Relaxed structures from a DFT study of interstitial N in SiC (P63mc); 4H polytype

They can include metastable forms, forms that only their symmetry keeps from distorting, and reference structures, such as a clean host or a free molecule. Many lattices were held, and may come from another functional. Learned potentials proposed many of the starting structures, and made any amorphous part.

A supercell with the defect (80 C, 1 N and 80 Si atoms, charge +2, net moment 1 μB), relaxed in HSE06:
161
Lattice="-6.1558 10.6622 0 7.6948 -2.6655 -10.0772 -12.3116 -5.3311 0" pbc="T T T"
Si 4.619 -2.654 -10.071
Si 3.078 0.003 -10.075
Si -10.771 2.665 -10.075
Si -7.706 2.657 -10.071
Si 1.544 2.663 -10.074
Si 0.012 5.326 -10.071
Si 3.08 5.326 -10.075
Si -0.038 -5.346 -10.041
Si 1.534 -2.642 -10.049
Si -4.648 2.638 -10.04
Si -1.52 2.648 -10.048
C -6.156 -5.332 -8.188
C -3.079 -5.341 -8.199
C -7.697 -2.665 -8.189
C -4.611 -2.661 -8.181
C -1.523 -2.66 -8.203
C 1.544 -2.659 -8.176
C 4.62 -2.666 -8.19
C -9.234 0 -8.186
C -6.166 0.005 -8.199
C -3.065 0.012 -8.203
C 0.005 0.003 -8.19
C 3.079 0.001 -8.187
C -10.772 2.666 -8.188
C -7.698 2.664 -8.181
C -4.625 2.661 -8.169
C -1.531 2.667 -8.176
C 1.541 2.667 -8.186
C -6.164 5.327 -8.169
C -3.076 5.332 -8.202
C 0.001 5.335 -8.19
Si -4.62 -6.222 -7.563
Si -6.169 -3.56 -7.58
Si -3.048 -3.567 -7.616
Si 0.008 -3.554 -7.559
Si -7.699 -0.89 -7.563
Si -4.614 -0.854 -7.617
Si -1.531 -0.884 -7.571
Si 1.542 -0.883 -7.552
Si 4.614 -0.889 -7.559
Si -9.237 1.774 -7.556
Si -3.074 1.785 -7.559
Si 0.007 1.777 -7.553
Si 3.076 1.776 -7.558
Si -4.618 4.442 -7.554
Si -1.536 4.447 -7.558
Si 1.539 4.442 -7.558
Si -3.074 7.109 -7.559
Si 0.003 7.11 -7.557
Si -6.165 1.774 -7.549
Si -7.702 4.435 -7.549
C -7.693 -6.217 -5.662
C -9.229 -3.554 -5.66
C -3.019 -3.57 -5.718
C -6.141 -3.545 -5.656
C -10.774 -0.888 -5.663
C -7.696 -0.889 -5.663
C -1.531 -0.883 -5.671
C 1.543 -0.887 -5.66
C -4.603 -0.826 -5.72
C -12.31 1.78 -5.664
C -9.236 1.777 -5.66
C -6.16 1.773 -5.652
C -3.071 1.795 -5.668
C 0.003 1.779 -5.661
C -10.773 4.444 -5.663
C -7.701 4.443 -5.652
C -4.618 4.442 -5.661
C -1.538 4.451 -5.666
C -6.138 7.106 -5.669
C -3.072 7.106 -5.668
Si -4.555 -2.627 -5.366
Si -1.497 -2.657 -5.067
Si -6.165 -0.002 -5.052
Si -3.05 0.034 -5.067
Si -9.24 5.327 -5.052
Si -6.151 -5.341 -5.045
Si -7.702 -2.656 -5.044
Si -9.239 0.002 -5.042
Si 0.012 0.007 -5.042
Si 3.08 0.001 -5.04
Si -10.773 2.663 -5.042
Si -7.699 2.665 -5.041
Si -4.617 2.668 -5.04
Si -1.531 2.68 -5.045
Si 1.538 2.669 -5.042
Si -6.154 5.331 -5.039
Si -3.077 5.331 -5.04
Si 0.001 5.336 -5.042
Si -4.602 7.997 -5.045
Si -1.537 7.993 -5.044
C -4.203 -2.427 -3.51
C -10.798 -2.668 -3.152
C -12.313 0.005 -3.151
C 0.005 0.003 -3.15
C -3.044 0.069 -3.169
C -13.865 2.643 -3.154
C -7.693 2.666 -3.153
C -1.537 2.688 -3.155
C -3.087 5.322 -3.151
C -7.617 7.992 -3.169
C -4.596 7.988 -3.155
C -9.245 -5.341 -3.149
C -7.769 -2.683 -3.145
C -9.237 -0.002 -3.148
C -6.142 -0.043 -3.146
C -10.774 2.665 -3.149
C -4.624 2.656 -3.149
C -12.362 5.273 -3.146
C -6.165 5.33 -3.149
C -9.262 5.365 -3.145
N -5.094 -2.942 -2.772
Si -7.732 -4.466 -2.5
Si -10.774 -4.442 -2.519
Si -12.318 -1.763 -2.52
Si -9.294 -1.775 -2.515
Si -2.816 -1.627 -2.495
Si -13.86 0.873 -2.52
Si -10.776 0.889 -2.521
Si -7.705 0.896 -2.517
Si -4.611 0.892 -2.504
Si -1.501 0.939 -2.517
Si -15.385 3.545 -2.519
Si -12.339 3.498 -2.515
Si -9.231 3.541 -2.517
Si -6.153 3.555 -2.517
Si -3.084 3.553 -2.519
Si -7.687 6.222 -2.504
Si -4.617 6.215 -2.518
Si -6.094 8.893 -2.516
Si -6.415 -1.717 -2.386
Si -10.848 5.964 -2.386
C -9.23 8.886 -0.653
C -10.773 -4.446 -0.625
C -12.315 -1.776 -0.623
C -9.245 -1.779 -0.621
C -6.195 -1.765 -0.564
C -13.854 0.883 -0.624
C -10.772 0.889 -0.625
C -7.692 0.892 -0.627
C -4.618 0.885 -0.617
C -1.535 0.892 -0.625
C -12.319 3.543 -0.622
C -15.392 3.553 -0.625
C -9.229 3.554 -0.627
C -6.154 3.554 -0.624
C -3.08 3.551 -0.624
C -13.855 6.215 -0.609
C -10.781 6.178 -0.564
C -7.697 6.22 -0.617
C -4.618 6.219 -0.623
C -6.151 8.885 -0.625
Si -10.784 -2.673 -0.008
Si -12.315 -0.001 -0.009
Si -9.233 0.002 -0.01
Si -13.864 2.657 -0.008
Si -10.77 2.664 -0.01
Si -7.689 2.668 0
Si -1.542 2.669 -0.002
Si -3.083 5.327 -0.005
Si -10.78 7.991 -0.008
